Relaxed structures: PdIn with Co on 1 of 10 Pd sites and Zn on 5 of 10 In sites

The cell and atoms relaxed within their starting symmetry. The learned potential PET-MAD chose the sites of any additives.

The crystal (CoIn5Pd9Zn5), relaxed in r2SCAN:
20
Lattice="7.1759 0.1067 0.0607 -2.7725 6.3469 -0.0008 -1.3855 -0.6048 6.7634" pbc="T T T"
Pd 3.531 3.808 0.358
Zn 2.899 1.257 0.713
Pd -0.505 5.061 1.055
In -1.375 2.426 1.375
Pd 2.159 6.202 1.69
Zn 1.483 3.673 2.098
Pd 0.885 1.132 2.414
In -2.743 4.818 2.714
Pd 3.535 2.271 3.068
Zn 0.114 6.05 3.421
Co -0.512 3.553 3.761
In -1.376 0.937 4.054
Pd 2.144 4.735 4.406
Zn 1.473 2.211 4.745
Pd 0.857 -0.369 5.114
In -2.746 3.327 5.4
Pd 3.504 0.804 5.773
Zn 0.115 4.575 6.063
Pd -0.502 2.05 6.479
In 5.782 -0.494 6.823
